Relaxed crystal structures

Sn3SiO5 (P-6), relaxed in r2SCAN+rVV10:
{"group": "P-6", "cell": {"a": 6.996, "c": 3.529}, "sites": [["Sn", "3j", 0.015, 0.3942, 0], ["Si", "1b", 0, 0, 0.5], ["O", "1a", 0, 0, 0], ["O", "1c", "1/3", "2/3", 0], ["O", "3k", 0.1073, 0.2769, 0.5]]}

Sn3SiO5 (P21), relaxed in r2SCAN+rVV10:
{"group": "P2_1", "cell": {"a": 5.244, "b": 10.611, "c": 5.215, "beta": 87.52}, "sites": [["Si", "2a", 0.05, 0, 0.0106], ["Sn", "2a", 0.4746, 0, 0.454], ["Sn", "2a", 0.5191, 0.2213, -0.0556], ["Sn", "2a", 0.0069, 0.2428, 0.4036], ["O", "2a", 0.389, 0.187, 0.3233], ["O", "2a", 0.3078, 0.0503, -0.1593], ["O", "2a", -0.142, 0.1219, 0.054], ["O", "2a", 0.1265, -0.0383, 0.2999], ["O", "2a", -0.0742, -0.1175, -0.1334]]}

Sn3SiO5 (Pmc21), relaxed in r2SCAN+rVV10:
{"group": "Pmc2_1", "cell": {"a": 10.404, "b": 4.934, "c": 5.313}, "sites": [["Sn", "2a", 0, 0.2372, 0], ["Sn", "4c", 0.2577, 0.221, 0.4804], ["Si", "2b", 0.5, 0.305, 0.0648], ["O", "2b", 0.5, 0.4699, 0.7963], ["O", "4c", 0.1268, 0.0029, 0.7528], ["O", "4c", 0.3697, 0.128, 0.0968]]}

Sn3SiO5 (C2), relaxed in r2SCAN+rVV10:
{"group": "C2", "cell": {"a": 85.856, "b": 4.857, "c": 5.416, "beta": 90.8}, "sites": [["Si", "4c", -0.2485, 0.2734, 0.3386], ["Si", "4c", -0.2252, 0.9664, 0.0156], ["Si", "4c", -0.2026, 0.3016, 0.6815], ["Si", "4c", -0.2011, 0.765, 0.3598], ["O", "4c", -0.2452, 0.5799, 0.4412], ["O", "4c", -0.2386, 0.7887, 0.8804], ["O", "4c", -0.2326, 0.1417, 0.2388], ["O", "4c", -0.2167, 0.1816, 0.8391], ["O", "4c", -0.2119, 0.7583, 0.1155], ["O", "4c", -0.2095, 0.587, 0.5708], ["O", "4c", -0.1994, 0.0825, 0.4564], ["O", "4c", -0.1861, 0.3702, 0.8211], ["O", "4c", -0.1841, 0.6333, 0.315], ["Sn", "4c", -0.1724, 0.2659, 0.1947], ["Sn", "4c", -0.1707, 0.7166, 0.713], ["Sn", "4c", -0.1403, 0.7188, 0.2306], ["Sn", "4c", -0.1404, 0.2459, 0.7267], ["Sn", "4c", -0.1091, 0.2446, 0.2222], ["Sn", "4c", -0.1092, 0.7161, 0.7229], ["Sn", "4c", -0.078, 0.7173, 0.2286], ["Sn", "4c", -0.078, 0.2458, 0.7283], ["Sn", "4c", -0.0468, 0.2453, 0.2396], ["Sn", "4c", -0.0468, 0.7168, 0.7396], ["Sn", "4c", -0.0156, 0.717, 0.2471], ["Sn", "4c", -0.0156, 0.2455, 0.747], ["O", "2a", 0, 0.4818, 0], ["O", "2b", 0, 0.4806, 0.5], ["O", "4c", -0.0312, 0.4813, 0.9942], ["O", "4c", -0.0312, 0.4814, 0.4943], ["O", "4c", -0.0624, 0.4786, 0.9845], ["O", "4c", -0.0624, 0.4831, 0.4846], ["O", "4c", -0.0936, 0.4826, 0.9718], ["O", "4c", -0.0935, 0.4814, 0.4719], ["O", "4c", -0.1249, 0.487, 0.9751], ["O", "4c", -0.1247, 0.4712, 0.4749], ["O", "4c", -0.1559, 0.4909, 0.9805], ["O", "4c", -0.1556, 0.4847, 0.4853]]}

Sn3SiO5 (C2), relaxed in r2SCAN+rVV10:
{"group": "C2", "cell": {"a": 86.733, "b": 4.905, "c": 5.315, "beta": 88.47}, "sites": [["Si", "4c", -0.249, 0.2836, 0.8231], ["Si", "4c", -0.2249, 0.9675, 0.5071], ["Si", "4c", -0.1989, 0.265, 0.2472], ["Si", "4c", -0.1988, 0.6387, 0.7444], ["O", "4c", -0.2475, 0.5856, 0.9392], ["O", "4c", -0.2372, 0.7676, 0.3773], ["O", "4c", -0.2334, 0.2058, 0.6695], ["O", "4c", -0.2146, 0.0899, 0.2739], ["O", "4c", -0.2145, 0.8079, 0.7064], ["O", "4c", -0.1975, 0.4181, 0.5161], ["O", "4c", -0.2001, 0.481, 1.0143], ["O", "4c", -0.1838, 0.0762, 0.1951], ["O", "4c", -0.1836, 0.8276, 0.7097], ["Sn", "4c", -0.1699, 0.7308, 0.3206], ["Sn", "4c", -0.17, 0.175, 0.8226], ["Sn", "4c", -0.139, 0.1914, 0.2998], ["Sn", "4c", -0.1389, 0.7169, 0.7995], ["Sn", "4c", -0.1082, 0.7193, 0.3022], ["Sn", "4c", -0.1081, 0.1911, 0.8022], ["Sn", "4c", -0.0772, 0.1908, 0.2849], ["Sn", "4c", -0.0772, 0.7189, 0.7849], ["Sn", "4c", -0.0463, 0.7191, 0.2671], ["Sn", "4c", -0.0463, 0.191, 0.7671], ["Sn", "4c", -0.0154, 0.1909, 0.2553], ["Sn", "4c", -0.0154, 0.719, 0.7553], ["O", "2a", 0, 0.9539, 0], ["O", "2b", 0, 0.9563, 0.5], ["O", "4c", -0.0309, 0.9559, 0.0103], ["O", "4c", -0.0309, 0.9539, 0.5103], ["O", "4c", -0.0618, 0.9571, 0.0243], ["O", "4c", -0.0618, 0.9532, 0.5243], ["O", "4c", -0.0927, 0.951, 0.0469], ["O", "4c", -0.0927, 0.9581, 0.5469], ["O", "4c", -0.1236, 0.9465, 0.0542], ["O", "4c", -0.1236, 0.9648, 0.5542], ["O", "4c", -0.1542, 0.9551, 0.0441], ["O", "4c", -0.1543, 0.9505, 0.5435]]}

Sn3SiO5 (C2), relaxed in r2SCAN+rVV10:
{"group": "C2", "cell": {"a": 65.635, "b": 4.831, "c": 5.33, "beta": 92.73}, "sites": [["Si", "4c", -0.2361, 0, 0.0105], ["Si", "4c", -0.2023, 0.3134, -0.2115], ["Si", "4c", -0.2024, -0.3028, 0.2894], ["O", "4c", -0.2504, 0.2467, 0.1059], ["O", "4c", -0.222, 0.1115, -0.2101], ["O", "4c", -0.2223, -0.1068, 0.2513], ["O", "4c", -0.2023, 0.4852, 0.0509], ["O", "4c", -0.204, 0.5238, 0.5491], ["O", "4c", -0.1815, 0.1352, -0.2337], ["O", "4c", -0.1815, -0.1232, 0.2763], ["Sn", "4c", -0.1637, -0.2182, -0.096], ["Sn", "4c", -0.1637, 0.2301, 0.4051], ["Sn", "4c", -0.1226, 0.2461, -0.0808], ["Sn", "4c", -0.1226, -0.2334, 0.419], ["Sn", "4c", -0.0818, -0.2317, -0.0444], ["Sn", "4c", -0.0818, 0.2453, 0.4557], ["Sn", "4c", -0.0409, 0.245, -0.0239], ["Sn", "4c", -0.0409, -0.2321, 0.4761], ["Sn", "2a", 0, -0.2319, 0], ["Sn", "2b", 0, 0.2452, 0.5], ["O", "4c", -0.1428, 0.0028, 0.1451], ["O", "4c", -0.1428, 0.0083, 0.6454], ["O", "4c", -0.1023, 0.0144, 0.1908], ["O", "4c", -0.1022, 0, 0.6909], ["O", "4c", -0.0613, 0.0099, 0.2176], ["O", "4c", -0.0613, 0.0029, 0.7177], ["O", "4c", -0.0205, 0.0072, 0.2363], ["O", "4c", -0.0204, 0.0061, 0.7364]]}

Sn3SiO5 (P2/c), relaxed in r2SCAN+rVV10:
{"group": "P2/c", "cell": {"a": 21.28, "b": 4.924, "c": 5.316, "beta": 85.92}, "sites": [["Si", "4g", 0.0678, 0.1865, 0.2073], ["O", "2e", 0, 0.3382, 0.25], ["O", "4g", 0.0706, 0.0416, -0.069], ["O", "4g", 0.1274, 0.3851, 0.2337], ["Sn", "4g", 0.1847, 0.7231, 0.0876], ["Sn", "4g", 0.3111, 0.2634, 0.063], ["Sn", "4g", 0.4369, 0.7352, 0.0153], ["O", "4g", 0.2485, 0.5005, 0.3406], ["O", "4g", 0.3738, 0.5081, 0.2856], ["O", "2f", 0.5, 0.5063, 0.25]]}

Sn3SiO5 (Pnma), relaxed in r2SCAN+rVV10:
{"group": "Pnma", "cell": {"a": 4.807, "b": 5.36, "c": 23.436}, "sites": [["Sn", "4c", 0.2303, 0.25, 0.1198], ["Sn", "4c", 0.2578, 0.25, 0.8917], ["Sn", "4c", 0.2633, 0.25, 0.5], ["Si", "4c", 0.4146, 0.25, 0.7116], ["O", "4c", 0.0872, 0.25, 0.7284], ["O", "8d", 0.0006, 0.5014, 0.9427], ["O", "8d", 0.0038, 0.0157, 0.8285]]}

Sn3SiO5 (Pbcm), relaxed in r2SCAN+rVV10:
{"group": "Pbcm", "cell": {"a": 4.938, "b": 5.309, "c": 20.831}, "sites": [["Sn", "4c", 0.2371, 0.25, 0], ["Sn", "8e", 0.2211, 0.7468, 0.1288], ["Si", "4d", 0.3052, 0.3344, 0.25], ["O", "4d", 0.4698, 0.0658, 0.25], ["O", "8e", -0.006, 0.0161, 0.0632], ["O", "8e", 0.1283, 0.3667, 0.1849]]}
